Relaxed structures: P63/mmc C(0001) on Fm-3m Cs2PbCl6(111)

9 cells of C(0001) on 1 of Cs2PbCl6(111), with [1-210] along [10-1]; the film is strained by −0.4% and −0.4% in the plane and +0.3% along its normal. The learned potential PET-MAD placed the film on the substrate, for up to three pairs of terminations. DFT then relaxed up to 6 Å on each side of the interface, with the rest of the substrate held and the rest of the film rigid, and the same atoms of each slab alone.

The interface (72 C, 24 Cl, 8 Cs and 4 Pb atoms), relaxed in r2SCAN+rVV10:
108
Lattice="7.3373 0 0 -3.6687 6.3543 0 0 0 48" pbc="T T F"
Cl 1.806 1.052 6.547
Cl 3.66 4.272 6.545
Cl 5.523 1.052 6.553
Cs 0 4.238 6.633
Pb -0.001 0.006 7.985
Cl -0.002 2.07 9.483
Cl -1.884 5.326 9.479
Cl 1.88 5.327 9.479
Cs 3.668 2.123 9.557
Cs 0 0 12.545
Cl 3.669 0.041 12.574
Cl 1.87 3.157 12.574
Cl 5.468 3.157 12.574
Pb 3.669 2.118 14.043
Cl 1.87 1.079 15.511
Cl 5.468 1.079 15.511
Cs 0 4.236 15.54
Cl 3.669 4.195 15.511
Cs 3.669 2.118 18.536
Cl 0 2.159 18.565
Cl -1.799 5.275 18.565
Cl 1.799 5.275 18.565
Pb 0 4.236 20.034
Cs 0 0 21.531
Cl -1.799 3.198 21.502
Cl 1.799 3.198 21.502
Cl 0 6.314 21.502
Cs -0.003 4.227 24.542
Cl 1.788 1.026 24.641
Cl 5.541 1.025 24.64
Cl 3.664 4.274 24.64
Pb 3.664 6.343 26.145
Cs 3.662 2.108 27.446
Cl -0.005 2.091 27.597
Cl -1.851 5.291 27.595
Cl 1.843 5.292 27.596
C 2.193 0.119 31.019
C 4.64 0.119 31.013
C 7.085 0.119 31.007
C 0.97 0.826 31.013
C 3.416 0.825 31.018
C 5.863 0.825 31.008
C 0.97 2.237 31.015
C 3.416 2.238 31.022
C 5.863 2.237 31.013
C -0.252 2.944 31.016
C 2.193 2.944 31.018
C 4.64 2.944 31.018
C -0.252 4.356 31.019
C 2.193 4.356 31.015
C 4.64 4.357 31.019
C -1.475 5.062 31.021
C 0.971 5.061 31.016
C 3.416 5.062 31.013
C 0.977 0.817 34.411
C 3.423 0.817 34.41
C 5.869 0.816 34.41
C -0.246 1.522 34.411
C 2.2 1.523 34.41
C 4.646 1.522 34.41
C -0.246 2.935 34.411
C 2.2 2.935 34.41
C 4.646 2.935 34.41
C -1.469 3.641 34.411
C 0.977 3.641 34.411
C 3.423 3.641 34.411
C -1.469 5.053 34.411
C 0.977 5.053 34.411
C 3.423 5.053 34.411
C -2.692 5.759 34.411
C -0.246 5.759 34.411
C 2.2 5.759 34.411
C 2.225 0.098 37.761
C 4.671 0.098 37.761
C 7.117 0.098 37.761
C 1.002 0.804 37.761
C 3.448 0.804 37.761
C 5.894 0.804 37.761
C 1.002 2.216 37.761
C 3.448 2.216 37.761
C 5.894 2.216 37.761
C -0.221 2.922 37.761
C 2.225 2.922 37.761
C 4.671 2.922 37.761
C -0.221 4.334 37.761
C 2.225 4.334 37.761
C 4.671 4.334 37.761
C -1.444 5.04 37.761
C 1.002 5.04 37.761
C 3.448 5.04 37.761
C 0.998 0.79 41.269
C 3.444 0.79 41.269
C 5.889 0.79 41.269
C -0.225 1.497 41.269
C 2.221 1.497 41.269
C 4.666 1.497 41.269
C -0.225 2.909 41.269
C 2.221 2.909 41.269
C 4.667 2.909 41.269
C -1.448 3.615 41.269
C 0.998 3.615 41.269
C 3.444 3.615 41.269
C -1.448 5.027 41.269
C 0.998 5.027 41.269
C 3.444 5.027 41.269
C -2.671 5.733 41.269
C -0.225 5.733 41.269
C 2.221 5.733 41.269

The slab of Fm-3m Cs2PbCl6(111) alone (24 Cl, 8 Cs and 4 Pb atoms), relaxed in r2SCAN+rVV10:
36
Lattice="7.3373 0 0 -3.6687 6.3543 0 0 0 34.56" pbc="T T F"
Cl 1.806 1.052 6.79
Cl 5.523 1.052 6.796
Cl 3.66 4.272 6.787
Cs 0 4.238 6.876
Pb -0.001 0.006 8.227
Cl -0.002 2.07 9.725
Cl -1.884 5.326 9.721
Cl 1.88 5.327 9.721
Cs 3.668 2.123 9.799
Cs 0 0 12.787
Cl 3.669 0.041 12.816
Cl 1.87 3.157 12.816
Cl 5.468 3.157 12.816
Pb 3.669 2.118 14.285
Cl 1.87 1.079 15.754
Cl 5.468 1.079 15.754
Cs 0 4.236 15.783
Cl 3.669 4.195 15.754
Cs 3.669 2.118 18.778
Cl 0 2.159 18.807
Cl -1.799 5.275 18.807
Cl 1.799 5.275 18.807
Pb 0 4.236 20.276
Cl -1.799 3.198 21.745
Cl 1.799 3.198 21.745
Cl 0 6.314 21.745
Cs 0 0 21.774
Cl 1.784 1.025 24.837
Cl 5.554 1.029 24.84
Cs 0.009 4.231 24.757
Cl 3.665 4.29 24.835
Pb 3.67 6.35 26.342
Cs 3.667 2.111 27.671
Cl 0.003 2.088 27.772
Cl -1.858 5.3 27.773
Cl 1.853 5.301 27.766

The strained slab of P63/mmc C(0001) alone (72 C atoms), relaxed in r2SCAN+rVV10:
72
Lattice="7.3373 0 0 -3.6687 6.3543 0 0 0 24" pbc="T T F"
C 2.169 0.086 6.757
C 4.614 0.086 6.757
C 7.06 0.086 6.757
C 0.946 0.792 6.757
C 3.392 0.792 6.757
C 5.837 0.792 6.757
C 0.946 2.204 6.757
C 3.392 2.204 6.757
C 5.837 2.204 6.757
C -0.277 2.91 6.757
C 2.169 2.91 6.757
C 4.614 2.91 6.757
C -0.277 4.322 6.757
C 2.169 4.322 6.757
C 4.614 4.322 6.757
C -1.5 5.028 6.757
C 0.946 5.028 6.757
C 3.392 5.028 6.757
C 0.976 0.8 10.263
C 3.421 0.8 10.264
C 5.867 0.8 10.263
C -0.247 1.506 10.264
C 2.198 1.506 10.263
C 4.644 1.506 10.263
C -0.247 2.918 10.264
C 2.198 2.918 10.263
C 4.644 2.918 10.264
C -1.47 3.624 10.263
C 0.976 3.624 10.263
C 3.421 3.624 10.264
C -1.47 5.036 10.263
C 0.976 5.036 10.263
C 3.421 5.036 10.264
C -2.693 5.742 10.264
C -0.247 5.742 10.264
C 2.199 5.742 10.263
C 2.229 0.103 13.735
C 4.675 0.103 13.735
C 7.121 0.103 13.735
C 1.006 0.809 13.736
C 3.452 0.809 13.736
C 5.898 0.809 13.736
C 1.006 2.221 13.735
C 3.452 2.221 13.735
C 5.898 2.221 13.735
C -0.217 2.927 13.736
C 2.229 2.927 13.736
C 4.675 2.927 13.736
C -0.217 4.339 13.735
C 2.229 4.339 13.735
C 4.675 4.339 13.735
C -1.44 5.045 13.736
C 1.006 5.045 13.736
C 3.452 5.045 13.736
C 1.002 0.796 17.243
C 3.448 0.796 17.243
C 5.894 0.796 17.243
C -0.221 1.502 17.243
C 2.225 1.502 17.243
C 4.67 1.502 17.243
C -0.221 2.914 17.243
C 2.225 2.914 17.243
C 4.671 2.914 17.243
C -1.444 3.62 17.243
C 1.002 3.62 17.243
C 3.448 3.62 17.243
C -1.444 5.032 17.243
C 1.002 5.032 17.243
C 3.448 5.032 17.243
C -2.667 5.738 17.243
C -0.221 5.738 17.243
C 2.225 5.738 17.243
